Relaxed surfaces of Cu3Se2S (Imm2)

Miller indices refer to the conventional cell with roughly a = 3.6 Å, b = 11.1 Å, c = 5.6 Å. A slab's termination, or an adsorbate's site, needn't be the most stable one. Unless it was free, the lattice is the bulk crystal's, which may come from another functional.

A (011) slab (9 Cu, 3 S and 6 Se atoms), relaxed in r2SCAN+rVV10 with the first 8 atoms held:
18
Lattice="3.7471 0 0 1.8735 6.2512 0 0 0 28.13" pbc="T T F"
Cu 3.747 2.27 11.397
Se 3.747 4.577 11.902
Cu 1.874 5.113 13.213
Se 3.747 1.196 13.5
Cu 1.874 1.87 14.747
S 1.874 4.045 15.15
Cu 3.747 4.555 16.228
Se 1.874 0.61 16.733
Se 3.747 0.662 7.071
Cu 1.874 1.523 8.186
Se 1.874 5.004 8.507
Cu 3.747 5.727 9.845
S 1.874 1.72 10.374
Cu 3.747 1.028 18.132
Se 3.747 3.407 18.347
Cu 1.874 4.465 19.193
Cu 3.747 6.049 19.298
S 3.747 0.166 20.322

A (053) slab (24 Cu, 8 S and 16 Se atoms), relaxed in r2SCAN+rVV10 with the first 21 atoms held:
48
Lattice="3.7471 0 0 1.8735 21.586 0 0 0 26.7573" pbc="T T F"
Cu 3.747 12.557 11.027
Cu 3.747 3.287 11.292
Se 3.747 5.648 11.268
Cu 1.874 15.832 11.848
S 1.874 18.042 11.754
Se 1.874 8.804 12.183
Cu 1.874 6.464 12.426
Cu 3.747 18.78 12.691
Se 3.747 21.142 12.667
Cu 3.747 9.74 13.247
S 3.747 11.949 13.153
Se 3.747 2.711 13.582
Cu 3.747 0.372 13.825
Cu 1.874 12.688 14.09
Se 1.874 15.049 14.066
Cu 1.874 3.647 14.646
S 1.874 5.857 14.553
Se 3.747 18.205 14.982
Cu 3.747 15.865 15.225
Cu 3.747 6.595 15.49
Se 3.747 8.956 15.465
Se 3.748 1.651 7.539
Se 1.874 5.268 7.99
Cu 1.874 2.982 8.264
Se 3.747 16.181 8.719
Cu 3.747 6.292 8.977
S 3.749 8.48 9.126
Se 1.874 21.436 9.056
Cu 1.873 17.239 9.685
Cu 1.876 9.352 9.858
Se 1.873 11.691 9.914
Cu 1.874 0.328 10.467
S 1.874 2.574 10.475
Se 3.747 14.896 10.771
Cu 1.873 19.446 15.398
Cu 1.876 0.969 15.746
S 1.876 21.464 16.121
Cu 3.747 4.132 16.322
Se 1.874 12.06 16.416
Cu 1.873 9.707 16.738
Cu 1.873 14.887 16.658
Se 1.874 2.911 17.032
Cu 3.747 13.307 16.975
S 3.747 15.48 17.578
Se 3.747 5.808 17.994
Cu 3.747 8.643 18.072
Cu 1.873 7.106 18.253
S 1.873 9.223 19.018

A (053) slab (36 Cu, 12 S and 24 Se atoms), relaxed in r2SCAN+rVV10 with the first 21 atoms held:
72
Lattice="3.7471 0 0 1.8735 21.586 0 0 0 32.3541" pbc="T T F"
Cu 3.747 0.372 13.825
Cu 1.874 12.688 14.09
Se 1.874 15.049 14.066
Cu 1.874 3.647 14.646
S 1.874 5.857 14.553
Se 3.747 18.205 14.982
Cu 3.747 15.865 15.225
Cu 3.747 6.595 15.49
Se 3.747 8.956 15.465
Cu 1.874 19.14 16.046
S 1.874 21.35 15.952
Se 1.874 12.112 16.381
Cu 1.874 9.772 16.624
Cu 1.874 0.502 16.889
Se 1.874 2.864 16.864
Cu 3.747 13.048 17.445
S 3.747 15.257 17.351
Se 3.747 6.019 17.78
Cu 3.747 3.68 18.023
Cu 1.874 15.996 18.288
Se 1.874 18.357 18.264
Se 3.746 1.596 7.608
Se 1.872 5.194 7.985
Cu 1.873 2.915 8.341
Se 3.746 16.029 8.751
Cu 3.745 6.196 8.979
S 3.745 8.388 9.113
Se 1.873 21.379 9.118
Cu 1.873 17.133 9.645
Se 1.872 11.584 9.739
Cu 1.872 9.245 9.833
Cu 1.872 0.335 10.493
S 1.873 2.591 10.557
Se 3.745 14.791 10.812
Cu 3.745 12.353 10.881
Se 3.746 5.667 11.293
Cu 3.746 3.327 11.397
S 1.872 18.092 11.637
Cu 1.871 15.843 11.888
Se 1.872 8.841 12.187
Cu 1.872 6.511 12.44
Cu 3.745 18.747 12.639
Se 3.747 21.117 12.684
S 3.747 11.997 13.093
Cu 3.746 9.776 13.267
Se 3.747 2.701 13.644
Cu 1.873 6.975 18.803
S 1.875 9.173 18.752
Se 3.747 21.5 19.158
Cu 3.747 19.118 19.533
Cu 3.749 9.838 19.741
Se 3.75 12.236 19.664
S 3.748 3.038 20.149
Cu 3.747 0.767 20.354
Se 1.877 15.341 20.578
Cu 3.751 16.633 20.84
Cu 1.876 13.005 20.909
Se 1.875 6.086 21.009
Cu 1.875 3.686 21.265
Cu 1.872 19.672 21.359
S 3.745 18.582 21.754
Cu 1.873 1.23 22.014
Se 3.749 9.202 22.05
Cu 3.749 6.836 22.258
Cu 3.749 12.011 22.29
Cu 1.876 10.43 22.621
Se 3.747 0.002 22.685
S 1.876 12.593 23.227
Se 1.875 2.936 23.649
Cu 1.875 5.809 23.598
Cu 3.748 4.26 23.821
S 3.749 6.385 24.553

A (143) slab (24 Cu, 8 S and 16 Se atoms), relaxed in r2SCAN+rVV10 with the first 18 atoms held:
48
Lattice="6.5259 0 0 -1.0387 12.4036 0 0 0 25.1183" pbc="T T F"
Cu 6.385 0.47 10.692
S 3.263 12.141 10.82
Cu 3.313 9.934 11.058
Se 1.103 9.127 11.264
Se 5.417 6.092 11.717
Cu 1.128 6.821 11.714
Cu 5.309 3.776 12.09
S 3.226 3.044 12.219
Cu 3.276 0.836 12.456
Se 1.066 0.029 12.663
Se 4.341 9.398 13.115
Cu 0.052 10.127 13.112
Cu 4.234 7.081 13.488
S 2.151 6.349 13.617
Cu 2.2 4.142 13.854
Se -0.01 3.335 14.061
Se 4.304 0.3 14.513
Cu 0.015 1.029 14.51
Se 1.335 8.635 7.515
Se 4.132 11.904 7.468
Se 3.024 2.719 7.968
S 5.553 5.37 8.077
Cu 3.109 9.901 8.136
Cu 0.739 6.621 8.437
Se -0.343 11.889 8.655
Cu 5.028 3.397 8.891
Cu 3.943 0.92 9
Cu 0.006 9.567 9.187
Cu 4.51 6.609 9.538
S 4.445 8.815 9.517
Se 2.297 5.78 9.923
Cu 2.454 3.343 10.136
Se 0.131 2.777 10.401
S 1.137 9.573 14.944
Cu 3.229 10.391 15.033
Se 5.546 6.526 15.382
Cu 1.25 7.375 15.424
Cu 2.726 1.366 15.788
Se 3.372 3.578 15.878
Cu 5.648 4.256 16.072
Cu -0.555 10.406 16.082
S 0.967 0.264 16.431
Cu 4.302 8.061 16.54
Cu 0.764 2.38 16.935
Cu 1.837 4.696 17.18
Se 3.997 10.204 17.243
Se 2.405 6.93 17.395
S -0.013 4.034 18.092

A (103) slab (21 Cu, 7 S and 14 Se atoms), relaxed in r2SCAN+rVV10 with the first 18 atoms held:
42
Lattice="8.4065 0 0 0.8085 8.3675 0 0 0 25.2352" pbc="T T F"
Cu 7.556 1.65 10.288
Cu 2.369 7.362 10.288
Se 5.82 2.759 11.423
Se 3.306 5.528 11.423
S 9.159 8.317 11.457
Cu 7.527 6.835 11.729
Cu 4.066 1.27 11.897
Cu 1.655 3.925 11.897
Se 8.325 5.034 13.032
Se 5.811 7.803 13.032
S 2.449 2.224 13.066
Cu 0.817 0.742 13.338
Cu 6.572 3.545 13.506
Cu 4.16 6.2 13.506
Se 7.508 1.71 14.641
Se 2.424 7.309 14.641
S 4.955 4.499 14.674
Cu 3.323 3.017 14.947
S 4.315 3.918 7.915
Se 7.112 0.894 8.063
Se 1.573 6.993 8.063
Cu 5.322 2.176 8.803
Cu 2.677 5.089 8.803
Cu 2.857 2.594 8.976
Cu 8.665 5.449 9.13
Cu 6.257 8.1 9.13
Se 3.343 0.468 9.772
Se 0.787 3.283 9.772
S 6.677 6.063 9.785
Cu 5.026 4.564 10.018
Cu 5.87 0.025 15.195
Cu 0.59 5.841 15.195
S 7.155 6.497 16.316
Se 4.356 1.441 16.467
Se 1.853 4.198 16.467
Cu 5.539 5.03 16.762
Cu 7.898 2.063 16.935
Cu 2.813 7.663 16.935
Cu 8.612 7.82 17.134
Se 5.828 2.841 17.722
Se 3.388 5.528 17.722
S 0.85 0.772 18.018
